Relaxed surfaces of Te4La5Au (C2/m)

Miller indices refer to the conventional cell with roughly a = 32.5 Å, b = 4.5 Å, c = 9.2 Å, beta = 98.2°. A slab's termination, or an adsorbate's site, needn't be the most stable one. Unless it was free, the lattice is the bulk crystal's, which may come from another functional.

A (11-2) slab (8 Au, 40 La and 32 Te atoms), relaxed in r2SCAN+rVV10:
80
Lattice="12.8401 0 0 -3.2202 16.0874 0 0 0 25.5014" pbc="T T F"
Te 6.457 6.442 7.693
Te 0.035 6.457 7.726
Te 9.67 9.61 7.733
Te 3.253 9.652 7.684
Te -3.203 16.083 7.716
Te 3.217 16.083 7.715
Te 3.211 3.17 7.874
Te 6.421 12.922 7.879
La 9.654 0.08 8.079
La -0.067 3.223 8.083
Au 9.688 3.218 8.135
La 9.658 6.349 8.092
La 3.256 6.42 8.12
La 0.044 9.714 8.093
La 6.462 9.676 8.119
Au 0.052 12.858 8.13
La 3.139 12.862 8.083
La 0.011 16.008 8.081
La 6.527 3.224 8.263
La 9.735 12.847 8.264
La 3.336 9.662 11.05
La 6.549 0.101 11.108
La 9.622 3.23 11.09
La 6.546 6.344 11.081
La 0.14 6.42 11.072
La 9.752 9.738 11.097
La -0.013 12.865 11.084
La -3.093 15.981 11.108
Te 3.341 0.007 11.191
Te 0.137 3.161 11.185
La 3.46 3.223 11.236
Au 6.537 3.221 11.197
Te 3.335 6.447 11.212
Te 9.778 6.496 11.218
Te 0.137 9.63 11.216
Te 6.537 9.589 11.212
La 6.663 12.845 11.242
Te 3.344 12.92 11.186
Au 9.74 12.864 11.196
Te 6.541 16.074 11.19
Te 6.677 0.008 14.311
Au 3.478 3.218 14.305
La 6.555 3.237 14.259
Te 9.874 3.162 14.316
Te 0.241 6.451 14.285
Te 6.682 6.493 14.29
Te 3.44 9.586 14.283
Te 9.884 9.634 14.29
Te 0.242 12.921 14.316
Au 6.681 12.861 14.305
La 9.759 12.859 14.265
Te -2.963 16.074 14.31
La 3.471 0.1 14.394
La 0.391 3.216 14.417
La 3.467 6.343 14.404
La 0.238 9.662 14.429
La 6.673 9.737 14.421
La 3.597 12.851 14.412
La 6.67 15.981 14.393
La 9.883 6.419 14.452
La 3.483 3.235 17.237
La 6.692 12.857 17.238
La 0.367 0.074 17.42
Au 0.327 3.223 17.371
La 10.079 3.22 17.418
La 0.334 6.367 17.408
La 6.757 6.405 17.383
La 3.56 9.732 17.409
La 9.962 9.662 17.381
La 0.446 12.858 17.419
Au 3.531 12.863 17.366
La 3.564 16.002 17.422
Te 6.798 3.16 17.623
Te 10.008 12.912 17.627
Te 3.581 -0.002 17.785
Te 10.002 -0.001 17.786
Te 9.965 6.43 17.817
Te 3.548 6.471 17.768
Te 0.343 9.625 17.776
Te 6.762 9.64 17.809

A (100) slab (2 Au, 10 La and 8 Te atoms), relaxed in r2SCAN+rVV10:
20
Lattice="4.4472 0 0 0 9.2606 0 0 0 28.6295" pbc="T T F"
Te 0 0.002 7.681
Te 0 4.579 7.68
La 2.224 2.291 8.086
La 2.224 6.921 8.125
La 0 4.759 11.076
Au 2.224 6.92 11.082
La 0 9.082 11.077
Te 2.224 2.29 11.196
La 2.224 6.917 14.196
Te 0 4.602 14.315
Te 0 9.232 14.315
La 2.224 2.287 14.433
Te 2.224 6.914 17.434
Au 2.224 2.285 17.548
La 0 0.122 17.553
La 0 4.445 17.554
La 2.224 2.283 20.505
La 2.224 6.913 20.544
Te 0 4.625 20.95
Te 0 9.202 20.949

A (11-3) slab (10 Au, 50 La and 40 Te atoms), relaxed in r2SCAN+rVV10 with the first 36 atoms held:
100
Lattice="16.2405 0 0 -3.1548 16.1004 0 0 0 28.0657" pbc="T T F"
Te 5.282 6.184 11.883
La 5.276 9.432 12.005
Au 5.273 12.553 12.126
La 5.271 15.665 12.248
Te 8.424 2.821 12.375
La 8.422 6.069 12.504
Te 8.43 9.294 12.644
La 8.323 12.527 12.619
Te 8.419 15.744 12.888
Te 11.563 6.095 13.131
La 11.671 2.862 13.156
La 11.571 9.32 13.271
Te 11.57 12.568 13.4
La 11.568 15.824 13.527
Au 14.721 2.835 13.65
La 14.717 5.956 13.77
Te -1.529 9.204 13.892
La 1.528 2.833 14.141
La -1.428 12.454 14.168
Te -1.528 15.694 14.155
Te 1.629 6.083 14.417
La 1.623 9.331 14.539
Au 1.62 12.451 14.659
La 1.618 15.563 14.782
Te 4.77 2.719 14.909
La 4.769 5.967 15.038
Te 4.777 9.192 15.178
La 4.669 12.425 15.153
Te 4.766 15.643 15.421
La 8.018 2.76 15.69
Te 7.91 5.993 15.665
La 7.918 9.218 15.805
Te 7.917 12.466 15.934
La 7.914 15.722 16.061
Au 11.067 2.734 16.184
La 11.064 5.854 16.304
Te 2.776 0.094 7.73
Te 2.737 6.379 7.932
Te 2.787 12.698 8.312
La 2.987 3.143 8.359
La 2.937 9.544 8.427
La 2.633 15.931 8.535
Te 5.978 9.458 8.682
Au 5.927 3.056 8.812
La 5.836 6.202 8.825
Te 5.842 15.902 8.877
Te 9.023 6.241 9.174
La 8.853 2.996 9.305
La 5.904 12.665 9.28
La 9.006 9.474 9.606
Au 8.981 12.633 9.738
Te 12.09 2.951 9.781
La 8.901 15.805 9.832
Te 12.167 9.425 9.892
La 12.083 6.177 10.111
Te 12.054 15.845 10.176
La 11.958 12.629 10.307
Te -1.006 6.204 10.418
La 15.273 2.964 10.762
Te -1.057 12.634 10.824
La -1.049 9.414 10.863
La -1.048 15.906 10.888
Au 2.089 2.95 11.164
La 2.114 6.079 11.208
Te 2.111 9.311 11.383
La 2.21 12.552 11.609
Te 2.106 15.782 11.616
La 5.153 2.927 11.702
Te 11.06 9.1 16.396
La 11.193 12.367 16.64
La 14.127 2.734 16.72
Te 11.072 15.613 16.663
Te 14.23 5.973 16.922
La 14.221 9.207 17.098
Au -1.96 12.363 17.153
La -2.006 15.475 17.262
La 1.145 5.871 17.444
Te 1.154 2.637 17.51
La 1.091 12.329 17.548
Te 1.107 9.086 17.888
La 4.378 2.664 17.989
La 4.258 9.111 18.197
Te 1.074 15.543 18.175
Te 4.172 5.864 18.415
Te 4.283 12.339 18.54
La 4.245 15.594 18.467
Au 7.368 2.651 18.573
La 7.334 5.796 18.702
La 10.455 2.627 19.032
La 7.557 12.277 19.014
Te 7.322 9.033 19.131
Te 7.299 15.493 19.412
La 10.518 9.103 19.457
Te 10.362 5.834 19.63
Au 10.437 12.295 19.572
La 10.406 15.433 19.683
La 13.4 5.709 19.873
La 13.302 12.029 19.862
Te 13.592 2.545 20.044
Te 13.618 8.871 20.385

A (312) slab (8 Au, 40 La and 32 Te atoms), relaxed in r2SCAN+rVV10 with the first 34 atoms held:
80
Lattice="12.8401 0 0 2.9409 17.3228 0 0 0 29.3967" pbc="T T F"
La 10.264 7.135 12.121
La 0.641 0.002 12.6
Te 3.844 0.052 12.612
Te 10.279 0.083 12.641
La 10.003 17.267 12.578
La 13.346 10.089 13.168
Te 3.718 10.186 13.209
Te 10.138 10.186 13.209
La 6.93 10.282 13.25
Te 0.651 2.996 13.806
La 3.853 3.046 13.818
Te 7.056 2.965 13.777
La 10.272 3.104 13.84
La 10.012 13.236 14.297
Te 13.343 13.116 14.374
Au 6.927 13.175 14.403
La 3.84 13.138 14.515
La 13.355 6.044 14.882
Au 10.268 6.006 14.994
Te 3.852 6.065 15.022
La 7.183 5.946 15.1
La 6.923 16.077 15.557
La 13.342 16.135 15.579
Te 3.704 16.185 15.591
Te 10.14 16.216 15.619
La 10.266 8.899 16.147
Te 7.057 8.996 16.188
Te 13.477 8.996 16.188
La 3.849 9.093 16.228
Te 3.975 1.775 16.756
Te 10.41 1.806 16.784
La 0.773 1.857 16.797
La 7.192 1.915 16.818
La 6.931 12.046 17.276
Te 13.278 5.488 7.736
Te 6.891 5.508 7.76
La 10.097 5.673 8.188
La 3.661 5.844 8.175
Te 10.043 8.618 9.069
La 6.794 8.402 9.265
Au 3.663 8.471 9.312
La 13.31 8.326 9.394
Te 6.816 11.515 10.053
Te 13.232 11.509 10.064
La 3.61 11.277 10.283
La 10.023 11.534 10.401
Te 10.127 4.016 10.744
Te 3.753 4.053 10.725
La 13.356 4.413 10.864
La 6.941 4.451 10.86
Te 3.58 14.367 11.308
La 13.154 14.361 11.54
Au 10.057 14.389 11.551
La 6.881 14.281 11.712
La 3.615 7.188 12.023
Au 13.351 7.156 12.079
Te 6.953 7.274 12.172
Te 10.242 11.908 17.225
Au 3.844 12.025 17.318
La 13.58 11.993 17.373
La 10.314 4.9 17.685
Au 7.138 4.793 17.845
La 4.041 4.82 17.857
Te 13.615 4.814 18.088
La 10.254 14.73 18.536
La 3.839 14.769 18.533
Te 13.442 15.128 18.672
Te 7.068 15.166 18.653
La 7.172 7.648 18.995
La 13.585 7.904 19.114
Te 3.963 7.672 19.333
Te 10.379 7.666 19.344
La 3.885 10.855 20.002
Au 13.532 10.71 20.085
La 10.401 10.78 20.132
Te 7.153 10.563 20.327
La 13.535 13.337 21.222
La 7.098 13.509 21.209
Te 10.304 13.674 21.636
Te 3.917 13.693 21.66

A (51-2) slab (8 Au, 40 La and 32 Te atoms), relaxed in r2SCAN+rVV10 with the first 34 atoms held:
80
Lattice="12.8401 0 0 3.4588 17.3156 0 0 0 29.3815" pbc="T T F"
La 3.462 4.227 12.117
Te 3.457 11.281 12.622
Te 9.892 11.323 12.621
La 6.674 11.425 12.571
La 13.095 11.368 12.595
La 12.968 1.088 13.238
Te 3.34 1.186 13.201
Te 9.76 1.186 13.201
La 6.551 1.285 13.163
La 3.464 8.264 13.83
La 9.883 8.321 13.806
Te 6.681 8.408 13.78
Te 13.086 8.366 13.781
La 6.676 15.461 14.285
Au 3.589 15.511 14.392
Te 10.013 15.574 14.371
La 13.344 15.54 14.51
La 6.553 5.335 14.871
Te 9.884 5.301 15.01
Au 3.469 5.364 14.99
La 13.222 5.413 15.097
Te 6.812 12.509 15.601
Te 13.217 12.467 15.602
La 3.593 12.611 15.551
La 10.015 12.554 15.575
La 3.471 2.471 16.143
La 9.887 2.275 16.218
Te 6.679 2.373 16.181
Te 13.099 2.373 16.181
La 6.802 9.507 16.786
La 13.224 9.45 16.81
Te 3.6 9.594 16.76
Te 10.005 9.552 16.761
La 3.595 16.648 17.265
Te 6.476 5.88 7.717
Te 12.929 5.858 7.747
La 9.695 5.536 8.165
La 3.296 5.695 8.177
Te 3.236 2.751 9.06
Au 9.699 2.907 9.305
La 12.826 2.966 9.256
La 6.505 3.041 9.374
Te 3.472 17.165 10.045
Te 9.891 17.183 10.047
La 9.649 0.092 10.278
La 6.679 17.152 10.395
Te 3.325 7.343 10.737
Te 9.786 7.33 10.71
La 12.977 6.923 10.846
La 6.553 6.943 10.852
Te 13.092 14.321 11.304
Au 6.721 14.3 11.538
La 9.826 14.345 11.533
La 3.541 14.395 11.706
La 9.648 4.184 12.013
Au 6.547 4.209 12.066
Te 12.988 4.098 12.163
Te 6.909 16.777 17.219
Au 13.351 16.666 17.315
La 10.249 16.691 17.369
La 3.516 6.48 17.676
La 10.072 6.529 17.849
Au 13.177 6.575 17.843
Te 6.806 6.554 18.077
La 13.345 13.931 18.53
La 6.921 13.952 18.535
Te 3.733 13.532 18.644
Te 10.112 13.545 18.671
La 13.218 3.723 18.987
La 6.789 3.467 19.104
Te 3.585 3.71 19.336
Te 10.007 3.692 19.334
La 9.933 0.518 20.008
La 3.613 0.593 20.125
Au 6.74 0.653 20.077
Te 0.363 0.809 20.321
La 3.761 15.18 21.205
La 10.202 15.339 21.217
Te 6.968 15.017 21.634
Te 13.422 14.995 21.664

A (11-3) slab (10 Au, 50 La and 40 Te atoms), relaxed in r2SCAN+rVV10 with the first 36 atoms held:
100
Lattice="16.2405 0 0 -3.1548 16.1004 0 0 0 28.1866" pbc="T T F"
La 5.783 6.159 11.876
Te 5.778 9.408 11.998
La 8.834 3.036 12.247
La 5.879 12.657 12.274
Te 5.779 15.897 12.26
Te 8.935 6.286 12.523
La 8.93 9.534 12.645
Au 8.926 12.655 12.765
La 8.924 15.767 12.888
Te 12.077 2.923 13.015
La 12.076 6.171 13.144
Te 12.083 9.395 13.284
La 11.976 12.628 13.259
Te 12.073 15.846 13.527
La 15.324 2.963 13.796
Te -1.024 6.197 13.771
La -1.016 9.421 13.911
Te -1.017 12.669 14.04
La -1.02 15.926 14.167
Au 2.133 2.937 14.289
La 2.13 6.058 14.409
Te 2.124 9.306 14.532
La 5.181 2.935 14.781
La 2.225 12.556 14.808
Te 2.126 15.795 14.794
Te 5.282 6.184 15.057
La 5.276 9.432 15.179
Au 5.273 12.553 15.299
La 5.271 15.665 15.421
Te 8.424 2.821 15.549
La 8.422 6.069 15.677
Te 8.43 9.294 15.818
La 8.323 12.527 15.792
Te 8.419 15.744 16.061
La 11.671 2.862 16.33
Te 11.563 6.095 16.304
Te 3.277 3.207 7.909
La 3.39 0.074 8.122
Te 3.222 9.61 8.059
Te 3.309 16.029 8.243
La 3.444 6.383 8.319
Te 6.486 6.379 8.541
La 3.267 12.787 8.579
La 6.405 3.141 8.949
Te 6.392 12.851 8.937
La 6.342 9.594 8.992
La 6.34 16.075 9.22
Te 9.536 9.56 9.281
Au 9.5 3.141 9.361
La 9.501 6.306 9.479
Te 9.512 16.009 9.504
Te 12.667 6.363 9.795
La 12.481 3.116 9.942
La 9.533 12.758 9.923
La 12.586 9.611 10.212
Te -0.54 3.044 10.426
Au 12.626 12.743 10.355
La 12.559 15.893 10.448
Te -0.491 9.525 10.579
La -0.536 6.272 10.736
La -0.597 12.757 10.854
Te -0.54 15.963 11.058
La 2.72 3.073 11.214
Te 2.616 6.289 11.279
La 2.64 9.494 11.329
Te 2.633 12.735 11.599
La 2.629 16 11.59
Au 5.769 3.028 11.814
La 11.563 9.311 16.499
Te 11.583 12.585 16.503
La 11.574 15.843 16.731
Au 14.749 2.851 16.814
La 14.72 5.979 16.974
Te -1.528 9.219 17.028
La 1.562 2.841 17.177
La -1.425 12.472 17.223
Te -1.539 15.697 17.51
La 1.616 9.322 17.614
Au 1.584 12.464 17.72
Te 1.607 6.069 17.751
La 1.608 15.606 17.849
La 4.757 5.987 18.075
La 4.667 12.434 18.148
Te 4.755 2.74 18.151
La 8 2.772 18.633
Te 4.66 9.199 18.558
La 7.828 9.227 18.82
Te 4.663 15.639 18.801
Te 7.805 5.976 19.042
Te 7.8 12.447 19.146
La 7.848 15.695 19.115
Au 10.928 2.763 19.195
La 11.002 5.921 19.354
La 10.972 12.434 19.542
La 13.847 2.733 19.618
Te 10.87 9.174 19.795
La 13.955 9.075 20
Te 10.954 15.604 19.997
Au -2.261 12.023 20.108
Te 14.106 5.911 20.266

A (31-3) slab (10 Au, 50 La and 40 Te atoms), relaxed in r2SCAN+rVV10 with the first 37 atoms held:
100
Lattice="16.2405 0 0 -6.8082 16.1981 0 0 0 28.2031" pbc="T T F"
Au -3.661 13.075 11.835
La 9.437 6.52 11.972
Te 6.294 0.148 12.088
La -3.658 9.974 12.204
Au 9.44 3.419 12.342
La -0.611 13.126 12.326
Te 12.589 6.747 12.592
La 9.442 0.327 12.708
La 12.488 3.494 12.828
Te -0.504 9.936 12.857
Te 2.636 13.288 13.091
La -0.511 6.73 13.223
Te 12.587 0.296 13.348
La 2.637 10.06 13.472
Te -0.51 3.501 13.604
Te 2.63 6.854 13.838
La 5.879 13.296 13.868
La 15.733 0.265 13.988
Te 5.778 10.043 14.104
La 2.737 3.664 14.369
Au 8.926 13.371 14.353
La 5.783 6.816 14.491
Te 2.64 0.444 14.607
La 8.93 10.27 14.723
La -4.265 13.422 14.845
Au 5.787 3.715 14.86
Te 8.935 7.042 15.11
La 5.788 0.622 15.226
La 8.834 3.789 15.346
Te -4.157 10.232 15.376
Te -1.017 13.584 15.61
La 12.076 7.026 15.741
Te 8.934 0.592 15.866
La -1.016 10.356 15.991
Te 12.077 3.797 16.122
Te -1.024 7.149 16.357
La 2.225 13.592 16.386
Te 6.866 9.093 7.778
Te 10.056 12.512 8.156
Te -2.982 15.801 8.255
La 7.085 6.05 8.417
La 9.932 9.467 8.53
Te 6.959 2.902 8.565
Te 10.133 6.175 8.641
Te -3.094 9.432 8.911
La -3.135 12.745 8.957
La 0.006 15.935 9.021
Te 3.222 16.009 9.37
La 10.071 3.05 9.517
Au 0.072 12.738 9.48
La 13.159 6.247 9.584
La -0.029 9.642 9.799
Te 0.076 6.393 9.883
Au 13.154 3.138 9.973
La 3.066 12.868 10.033
Te 3.135 9.656 10.155
La 13.1 0.003 10.289
La -0.092 3.223 10.531
Te 6.264 12.999 10.554
Te 0.005 0.035 10.678
La 3.109 6.482 10.831
La 6.253 9.769 10.877
Te 3.121 3.272 11.05
Te 6.27 6.565 11.344
La 9.503 13.032 11.312
La 3.139 0.021 11.367
Te 9.415 9.756 11.582
La 6.38 3.363 11.831
La 12.071 0.559 16.547
Te 2.125 10.333 16.608
La -0.894 3.946 16.798
Au 5.339 13.613 16.825
La 2.148 7.127 17.02
Te 15.239 0.701 17.105
La 5.29 10.52 17.185
Au 2.203 3.989 17.332
La 8.384 13.668 17.258
La 2.148 0.904 17.691
La 5.255 4.061 17.725
Te 5.266 7.317 17.799
La 8.408 7.297 18.117
Te 8.366 10.533 18.104
Te -4.656 13.856 18.219
La 11.538 10.637 18.357
Te 5.219 0.904 18.604
Te 8.436 4.114 18.713
La -1.381 13.872 18.688
La 8.382 0.866 18.903
Te 11.47 7.469 19.072
La 11.696 4.252 19.173
Te -1.633 10.671 19.297
Au 1.523 13.926 19.29
La -1.567 7.384 19.412
La 4.438 14.08 19.521
La 1.492 10.857 19.613
Au -1.636 4.282 19.722
Te 11.433 1.091 19.899
La 14.55 1.329 20.048
La 1.245 4.513 20.012
Te 1.531 7.698 20.258
